Relaxed structures: I-43d Y2C3(100) on P-6m2 TaN(10-10)

1 cell of Y2C3(100) on 8 of TaN(10-10), with [001] along [1-213]; the film is strained by +0.8% and −0.9% in the plane and +0.4% along its normal. The learned potential PET-MAD placed the film on the substrate, for up to three pairs of terminations. DFT then relaxed up to 6 Å on each side of the interface, with the rest of the substrate held and the rest of the film rigid, and the same atoms of each slab alone.

The interface (36 C, 40 N, 40 Ta and 24 Y atoms), relaxed in r2SCAN+rVV10:
140
Lattice="5.7615 5.861 0 -5.7615 5.861 0 0 0 38.4" pbc="T T F"
Ta 0.001 0.002 6.891
Ta -2.88 2.932 6.891
Ta 0.001 2.932 6.891
Ta 2.881 2.932 6.891
Ta -2.88 5.863 6.891
Ta 0.001 5.863 6.891
Ta 2.881 5.863 6.891
Ta 0.001 8.793 6.891
N -1.442 1.467 7.725
N 1.439 1.467 7.725
N -4.322 4.397 7.725
N -1.442 4.397 7.725
N 1.439 4.397 7.725
N 4.32 4.397 7.725
N -1.442 7.328 7.725
N 1.439 7.328 7.725
Ta 0.002 1.466 9.409
Ta -2.879 4.396 9.409
Ta 0.002 4.396 9.409
Ta 2.883 4.396 9.409
Ta -2.879 7.326 9.409
Ta 0.002 7.326 9.409
Ta 2.883 7.326 9.409
Ta 0.002 10.257 9.409
N -1.443 2.929 10.259
N 1.438 2.929 10.259
N -4.324 5.86 10.259
N -1.443 5.86 10.259
N 1.438 5.86 10.259
N 4.319 5.86 10.259
N -1.443 8.79 10.259
N 1.438 8.79 10.259
Ta 0 0 11.943
Ta -2.881 2.93 11.943
Ta 0 2.93 11.943
Ta 2.881 2.93 11.943
Ta -2.881 5.861 11.943
Ta 0 5.861 11.943
Ta 2.881 5.861 11.943
Ta 0 8.791 11.943
N -1.44 1.465 12.788
N 1.44 1.465 12.788
N -4.321 4.396 12.788
N -1.44 4.396 12.788
N 1.44 4.396 12.788
N 4.321 4.396 12.788
N -1.44 7.326 12.788
N 1.44 7.326 12.788
Ta -0.001 1.45 14.47
Ta -2.884 4.391 14.496
Ta -0.001 4.405 14.47
Ta 2.887 4.411 14.477
Ta -2.876 7.312 14.476
Ta 0.004 7.326 14.496
Ta 2.877 7.325 14.501
Ta 0.004 10.257 14.498
N -1.453 2.926 15.305
N 1.452 2.929 15.275
N -1.446 5.86 15.346
N 4.321 5.869 15.345
N -1.422 8.79 15.31
N -4.316 5.851 15.352
N 1.442 5.864 15.354
N 1.436 8.789 15.359
Ta 0.025 2.91 16.913
Ta 2.902 2.978 16.927
Ta 0.001 5.832 17.043
Ta -2.875 5.86 17.063
Ta 2.88 5.865 17.105
Ta 5.747 5.861 17.074
Ta -0.01 8.799 17.071
Ta 2.876 8.777 17.06
N 1.447 1.481 17.715
N -1.415 4.342 17.736
N 4.291 4.407 17.691
N -1.405 1.517 17.768
N 1.431 4.328 17.756
N -4.312 4.404 17.834
N -1.439 7.343 17.823
N 1.37 7.309 17.845
Y -0.832 3.15 19.714
Y -3.259 8.002 19.666
Y 0.074 7.063 20.11
Y -3.902 4.263 20.234
C -2.251 6.127 20.426
C -0.408 9.43 20.71
C 3.097 7.864 20.827
C -1.561 5.111 20.896
C 2.491 6.725 21.059
C -1.641 9.344 21.128
C 0.854 2.299 21.453
Y 4.976 6.079 21.605
Y 2.014 4.516 21.84
C 0.676 2.229 22.82
C -4.681 4.968 22.761
Y -2.953 6.762 22.807
Y -1.151 3.823 22.914
C -0.246 6.489 23.122
C -3.699 4.186 23.159
C 3.759 5.352 23.63
C 0.601 5.562 23.578
Y 2.287 7.332 23.645
Y -0.629 9.096 23.627
Y -0.078 0.905 24.87
Y 1.723 3.846 24.935
C 3.816 5.185 24.97
C -1.791 2.588 25.204
C -2.356 7.945 25.178
C -0.977 3.635 25.317
C -3.197 6.92 25.321
Y -3.485 4.421 25.698
Y -0.664 6.122 25.702
C 0.793 8.215 25.673
Y 2.834 6.712 26.944
Y -1.227 9.705 26.934
C 0.831 8.227 27.006
C -0.33 0.643 27.337
C 1.944 4.061 27.331
C 1.06 5.057 27.575
C -5.216 5.502 27.578
Y -0.638 3.211 27.742
C -2.067 5.285 27.724
Y -3.512 7.336 27.731
Y -0.075 6.703 28.948
Y 1.684 9.709 28.939
C -2.064 5.266 29.068
C 3.446 7.936 29.232
C -1.842 8.469 29.223
C 2.793 6.85 29.563
C -1.188 9.552 29.565
C 0.789 2.358 29.838
Y 2.179 4.485 29.793
Y 5.191 6.061 29.8
Y -1.256 3.775 30.983
Y -2.894 6.777 30.986
C 0.805 2.335 31.136
C -4.611 4.968 31.2
C 0.46 5.584 31.198
C -3.541 4.396 31.544
C -0.608 6.158 31.549

The strained slab of I-43d Y2C3(100) alone (36 C and 24 Y atoms), relaxed in r2SCAN+rVV10:
60
Lattice="5.7615 5.861 0 -5.7615 5.861 0 0 0 25.6" pbc="T T F"
Y -0.644 2.801 6.837
Y -3.351 7.583 6.912
C -1.62 4.792 7.284
C -2.348 5.743 7.83
Y -0.058 6.733 8.142
Y 1.848 9.663 8.119
C 2.316 7.141 8.223
C -1.729 8.767 8.208
C -0.488 9.224 8.211
C 3.502 7.758 8.341
C 0.913 2.26 8.666
Y 2.173 4.386 8.954
Y 5.216 6.106 8.956
C 0.822 2.364 10.061
Y -1.186 3.773 10.053
Y -2.978 6.766 10.087
C -3.56 4.19 10.444
C 0.542 5.589 10.384
C -0.589 6.323 10.443
C -4.677 4.955 10.475
C 3.696 5.241 10.76
Y 2.308 7.256 10.885
Y -0.632 9.105 10.89
Y -0.07 0.846 12.107
Y 1.705 3.793 12.096
C 3.706 5.241 12.136
C -1.778 2.573 12.416
C -2.343 7.931 12.39
C -0.963 3.621 12.529
C -3.183 6.906 12.532
Y -3.472 4.407 12.909
Y -0.651 6.108 12.913
C 0.806 8.2 12.885
Y -1.214 9.69 14.146
Y 2.847 6.697 14.155
C 0.844 8.213 14.218
C -0.317 0.629 14.549
C 1.958 4.047 14.543
C 1.073 5.042 14.786
C -5.202 5.488 14.789
C -2.054 5.271 14.936
Y -3.499 7.322 14.943
Y -0.625 3.197 14.954
Y -0.061 6.689 16.159
Y 1.698 9.695 16.151
C -2.051 5.251 16.279
C 3.459 7.921 16.443
C -1.829 8.455 16.434
C 2.806 6.836 16.775
C -1.174 9.537 16.776
C 0.802 2.344 17.05
Y 2.193 4.471 17.004
Y 5.204 6.047 17.011
Y -1.243 3.761 18.194
Y -2.881 6.763 18.198
C 0.819 2.321 18.348
C -4.598 4.954 18.411
C 0.473 5.57 18.41
C -3.528 4.382 18.756
C -0.595 6.143 18.76

The interface (36 C, 40 N, 40 Ta and 24 Y atoms), relaxed in r2SCAN+rVV10:
140
Lattice="5.7615 5.861 0 -5.7615 5.861 0 0 0 38.4" pbc="T T F"
Ta 0.001 0.002 6.842
Ta -2.88 2.932 6.842
Ta 0.001 2.932 6.842
Ta 2.881 2.932 6.842
Ta -2.88 5.863 6.842
Ta 0.001 5.863 6.842
Ta 2.881 5.863 6.842
Ta 0.001 8.793 6.842
N -1.442 1.467 7.677
N 1.439 1.467 7.677
N -4.322 4.397 7.677
N -1.442 4.397 7.677
N 1.439 4.397 7.677
N 4.32 4.397 7.677
N -1.442 7.328 7.677
N 1.439 7.328 7.677
Ta 0.002 1.466 9.36
Ta -2.879 4.396 9.36
Ta 0.002 4.396 9.36
Ta 2.883 4.396 9.36
Ta -2.879 7.326 9.36
Ta 0.002 7.326 9.36
Ta 2.883 7.326 9.36
Ta 0.002 10.257 9.36
N -1.443 2.929 10.211
N 1.438 2.929 10.211
N -4.324 5.86 10.211
N -1.443 5.86 10.211
N 1.438 5.86 10.211
N 4.319 5.86 10.211
N -1.443 8.79 10.211
N 1.438 8.79 10.211
Ta 0 0 11.894
Ta -2.881 2.93 11.894
Ta 0 2.93 11.894
Ta 2.881 2.93 11.894
Ta -2.881 5.861 11.894
Ta 0 5.861 11.894
Ta 2.881 5.861 11.894
Ta 0 8.791 11.894
N -1.44 1.465 12.74
N 1.44 1.465 12.74
N -4.321 4.396 12.74
N -1.44 4.396 12.74
N 1.44 4.396 12.74
N 4.321 4.396 12.74
N -1.44 7.326 12.74
N 1.44 7.326 12.74
Ta 0.003 1.471 14.441
Ta -2.884 4.39 14.426
Ta 0.005 4.388 14.429
Ta 2.885 4.383 14.448
Ta -2.881 7.343 14.439
Ta -0.002 7.341 14.437
Ta 2.881 7.33 14.437
Ta -0.003 10.249 14.448
N -1.443 5.856 15.24
N -1.441 2.938 15.289
N 1.445 2.923 15.304
N -4.33 5.866 15.262
N 1.453 5.863 15.257
N 4.324 5.854 15.28
N -1.44 8.8 15.321
N 1.439 8.789 15.303
Ta -2.908 5.842 16.921
Ta -0.004 5.834 16.916
Ta -0.016 2.915 17.012
Ta -2.856 2.968 17.003
Ta -5.752 5.868 17.003
Ta 2.934 5.864 16.952
Ta -2.884 8.767 17.138
Ta 0.006 8.816 17.089
N -1.451 1.478 17.648
N -4.296 4.414 17.645
N 1.422 4.431 17.621
N -1.454 7.226 17.563
N 1.389 1.428 17.727
N -1.442 4.454 17.72
N 1.477 7.287 17.663
N 4.349 4.461 17.779
C 1.012 7.117 19.045
C -2.824 8.641 19.443
C 0.304 8.226 19.498
Y -1.437 6.56 19.7
Y 1.519 4.828 19.799
Y -0.746 10.095 20.242
Y 0.904 1.32 20.708
C -2.916 8.691 20.725
C 4.326 6.668 21.005
C -4.178 4.721 21.084
C 3.232 5.98 21.229
C -3.091 5.414 21.285
C 0.038 5.598 21.556
Y 1.417 7.67 21.585
Y -1.416 3.587 21.722
Y 2.097 4.172 22.829
C -0.024 5.572 22.903
Y -2.016 7.088 22.889
C 0.283 2.41 23.097
C -1.172 9.624 23.112
C 1.357 1.615 23.216
C -0.172 8.813 23.383
C 2.952 8.569 23.56
Y -4.251 4.71 23.693
Y 4.36 6.548 23.663
Y -0.834 4.114 24.863
Y 0.918 7.137 24.859
C 2.939 8.531 24.929
C 2.641 5.367 25.173
C -2.555 5.871 25.199
C 1.801 4.343 25.316
C -1.741 6.918 25.312
Y 1.512 1.843 25.693
Y -1.428 9.405 25.697
C 0.029 11.498 25.668
Y -3.705 4.155 26.9
Y 3.813 7.11 26.918
C -5.605 5.726 27.014
C -1.135 3.973 27.339
C 1.17 7.243 27.306
C 0.339 8.319 27.327
C -0.223 2.989 27.516
Y -1.361 6.528 27.606
Y 1.561 4.76 27.849
C -2.73 8.3 28.455
Y 0.801 1.266 28.891
Y -0.811 9.908 28.927
C 3.381 5.977 29.269
C 2.448 3.078 29.539
C -3.846 4.198 29.517
C -0.269 5.877 29.589
C 3.942 7.148 29.625
Y -1.393 3.646 29.73
Y 1.468 7.678 29.671
C -3.369 5.352 29.851
C 0.294 5.451 30.697
Y -2.024 7.179 30.688
C -0.174 8.775 31.139
Y 2.494 4.608 31.186
C -1.137 9.438 31.618

The strained slab of I-43d Y2C3(100) alone (36 C and 24 Y atoms), relaxed in r2SCAN+rVV10:
60
Lattice="5.7615 5.861 0 -5.7615 5.861 0 0 0 25.92" pbc="T T F"
C 0.599 7.386 6.606
C 0.006 8.431 6.998
Y 1.34 5.138 7.232
Y -1.646 6.509 7.411
C 2.306 3.127 7.804
Y -1.097 10.031 8.526
Y 0.717 1.269 8.625
C -2.777 8.192 8.597
C -4.521 4.698 8.743
C -3.304 5.168 8.724
C 4.102 6.696 8.686
C 2.945 6.048 8.793
C -0.233 5.784 9.149
Y 1.233 7.75 9.3
Y -1.482 3.616 9.4
Y 1.916 4.155 10.508
C -0.121 5.555 10.509
Y -2.078 7.044 10.565
C 1.234 1.6 10.932
C 0.142 2.388 10.862
C -0.364 8.854 10.926
C -1.455 9.647 10.902
C 2.797 8.602 11.233
Y -4.43 4.718 11.355
Y 4.168 6.557 11.35
Y -0.98 4.124 12.544
Y 0.772 7.147 12.54
C 2.793 8.542 12.61
C 2.495 5.378 12.854
C -2.701 5.882 12.88
C 1.655 4.353 12.997
C -1.887 6.929 12.993
C -0.117 11.509 13.349
Y 1.366 1.854 13.374
Y -1.574 9.416 13.378
Y -3.851 4.165 14.582
Y 3.667 7.12 14.599
C 0.01 11.597 14.695
C -1.281 3.983 15.02
C 1.024 7.253 14.987
C 0.193 8.329 15.008
C -0.37 2.999 15.197
Y -1.507 6.538 15.287
Y 1.415 4.771 15.53
C -2.876 8.31 16.136
Y 0.655 1.277 16.572
Y -0.957 9.919 16.608
C 3.235 5.988 16.951
C 2.302 3.089 17.22
C -3.992 4.209 17.198
C -0.415 5.887 17.27
C 3.795 7.158 17.306
Y -1.54 3.656 17.411
Y 1.322 7.689 17.352
C -3.516 5.363 17.532
C 0.147 5.462 18.378
Y -2.17 7.19 18.369
C -0.32 8.786 18.82
Y 2.348 4.618 18.867
C -1.283 9.448 19.299

The interface (36 C, 40 N, 40 Ta and 24 Y atoms), relaxed in r2SCAN+rVV10:
140
Lattice="5.7615 5.861 0 -5.7615 5.861 0 0 0 38.4" pbc="T T F"
Ta 0.001 0.002 7.053
Ta -2.88 2.932 7.053
Ta 0.001 2.932 7.053
Ta 2.881 2.932 7.053
Ta -2.88 5.863 7.053
Ta 0.001 5.863 7.053
Ta 2.881 5.863 7.053
Ta 0.001 8.793 7.053
N -1.442 1.467 7.888
N 1.439 1.467 7.888
N -4.322 4.397 7.888
N -1.442 4.397 7.888
N 1.439 4.397 7.888
N 4.32 4.397 7.888
N -1.442 7.328 7.888
N 1.439 7.328 7.888
Ta 0.002 1.466 9.571
Ta -2.879 4.396 9.571
Ta 0.002 4.396 9.571
Ta 2.883 4.396 9.571
Ta -2.879 7.326 9.571
Ta 0.002 7.326 9.571
Ta 2.883 7.326 9.571
Ta 0.002 10.257 9.571
N -1.443 2.929 10.422
N 1.438 2.929 10.422
N -4.324 5.86 10.422
N -1.443 5.86 10.422
N 1.438 5.86 10.422
N 4.319 5.86 10.422
N -1.443 8.79 10.422
N 1.438 8.79 10.422
Ta 0 0 12.105
Ta -2.881 2.93 12.105
Ta 0 2.93 12.105
Ta 2.881 2.93 12.105
Ta -2.881 5.861 12.105
Ta 0 5.861 12.105
Ta 2.881 5.861 12.105
Ta 0 8.791 12.105
N -1.44 1.465 12.951
N 1.44 1.465 12.951
N -4.321 4.396 12.951
N -1.44 4.396 12.951
N 1.44 4.396 12.951
N 4.321 4.396 12.951
N -1.44 7.326 12.951
N 1.44 7.326 12.951
Ta 0.001 1.47 14.635
Ta -0.001 4.391 14.635
Ta 2.875 7.337 14.649
Ta -2.885 4.387 14.653
Ta 2.886 4.385 14.651
Ta -2.877 7.337 14.655
Ta -0.001 7.342 14.654
Ta 0.001 10.24 14.654
N -1.444 2.928 15.498
N 1.445 2.935 15.502
N -4.314 5.854 15.474
N -1.447 5.868 15.474
N 1.435 5.856 15.463
N 4.327 5.865 15.461
N -1.435 8.784 15.534
N 1.434 8.799 15.531
Ta -5.714 5.86 17.142
Ta -0.048 5.864 17.143
Ta 2.882 5.862 17.14
Ta 0 2.932 17.172
Ta -2.879 5.865 17.192
Ta -2.879 2.965 17.291
Ta -2.879 8.757 17.301
Ta -0.001 8.791 17.357
N 1.401 1.453 17.839
N -1.402 4.409 17.838
N 4.346 4.491 17.816
N 1.411 7.233 17.809
N -1.408 1.437 17.856
N 1.412 4.423 17.88
N -4.291 4.466 17.974
N -1.468 7.258 17.974
C 1.781 4.451 19.304
C 3.978 7.248 19.275
C 3.247 8.366 19.648
C 2.509 3.344 19.694
C -0.002 8.795 19.699
Y 4.3 4.938 20.022
Y 1.464 6.788 20.008
Y -3.605 4.318 20.429
Y -2.132 7.422 20.551
C 0.022 8.806 20.983
C -1.354 5.009 21.21
C -4.38 6.715 21.284
C -0.33 5.687 21.605
C -5.419 6.039 21.639
Y -1.447 2.013 21.757
Y 1.423 3.89 21.805
C 2.881 5.862 21.917
C -3.137 3.251 22.98
Y 0.811 7.353 23.106
Y -0.878 10.308 23.148
C 2.89 5.955 23.254
C -2.708 8.569 23.345
C -1.682 7.739 23.413
C 1.749 9.915 23.517
C -0.075 2.972 23.815
Y -1.486 4.998 23.904
Y -4.376 6.82 23.954
Y 1.949 4.41 25.121
Y 3.701 7.432 25.117
C -0.04 2.966 25.187
C 5.424 5.663 25.431
C 0.228 6.167 25.457
C 1.042 7.214 25.57
C -1.178 10.5 25.574
C -2.943 5.939 25.919
Y -1.509 7.976 25.891
Y 1.39 9.734 25.953
Y 0.832 1.523 27.158
Y -0.909 4.448 27.179
C -2.927 5.91 27.274
C 1.652 4.29 27.562
C 3.947 7.51 27.57
C -2.628 2.736 27.679
C 2.518 3.239 27.661
Y 4.209 5.048 27.868
Y 1.424 6.816 28.027
C -0.06 9.049 28.461
Y -3.673 4.436 29.145
Y -2.01 7.519 29.069
C 0.357 8.502 29.653
C 1.005 1.39 29.808
C -0.603 5.504 29.821
C -5.423 6.103 29.836
Y -1.487 1.955 29.929
Y 1.377 3.782 29.893
C -1.082 4.267 29.866
C 2.694 5.916 30.056
Y -0.894 10.282 30.965
Y 0.7 6.959 31.254
C 2.843 5.69 31.351

The strained slab of I-43d Y2C3(100) alone (36 C and 24 Y atoms), relaxed in r2SCAN+rVV10:
60
Lattice="5.7615 5.861 0 -5.7615 5.861 0 0 0 25.6" pbc="T T F"
C 1.806 4.546 6.784
C 3.668 7.469 6.789
C -2.644 2.699 7.125
C 2.365 3.458 7.118
C -0.139 8.939 7.135
Y 4.23 5.129 7.309
Y 1.248 6.887 7.299
C -0.131 8.936 8.437
Y -3.782 4.439 8.52
Y -2.249 7.578 8.515
C -1.481 5.149 8.764
C -4.549 6.864 8.757
C 0.1 0.359 9.005
C -0.371 5.798 9.011
C 2.758 5.996 9.296
Y -1.589 2.128 9.373
Y 1.324 4.03 9.373
C 2.754 6.022 10.635
Y 0.701 7.474 10.564
Y -0.978 10.41 10.567
C -2.796 8.671 10.823
C -3.24 3.354 10.86
C -1.757 7.824 10.934
C 1.477 10.051 10.95
C -0.141 3.066 11.289
Y -1.557 5.099 11.379
Y -4.47 6.908 11.377
Y 1.864 4.495 12.591
Y 3.616 7.518 12.587
C -0.125 3.051 12.657
C 5.339 5.748 12.901
C 0.143 6.252 12.927
C 4.499 4.724 13.044
C 0.957 7.3 13.04
C -3.027 6.024 13.388
Y -1.593 8.062 13.361
Y 1.305 9.819 13.423
Y 0.747 1.608 14.628
Y -0.994 4.533 14.649
C -3.012 5.996 14.744
C 1.568 4.375 15.032
C 3.862 7.595 15.04
C -2.712 2.822 15.149
C 2.434 3.325 15.131
Y 4.124 5.134 15.338
Y 1.34 6.902 15.497
C -0.145 9.135 15.931
Y -2.094 7.604 16.539
Y -3.757 4.522 16.614
C 0.272 8.587 17.123
C 0.254 0.328 17.306
C 0.92 1.475 17.278
C -1.167 4.352 17.335
C -0.687 5.589 17.291
Y -1.571 2.041 17.399
Y 1.293 3.867 17.363
C 2.609 6.001 17.526
Y -0.979 10.367 18.435
Y 0.615 7.045 18.724
C 2.758 5.775 18.821
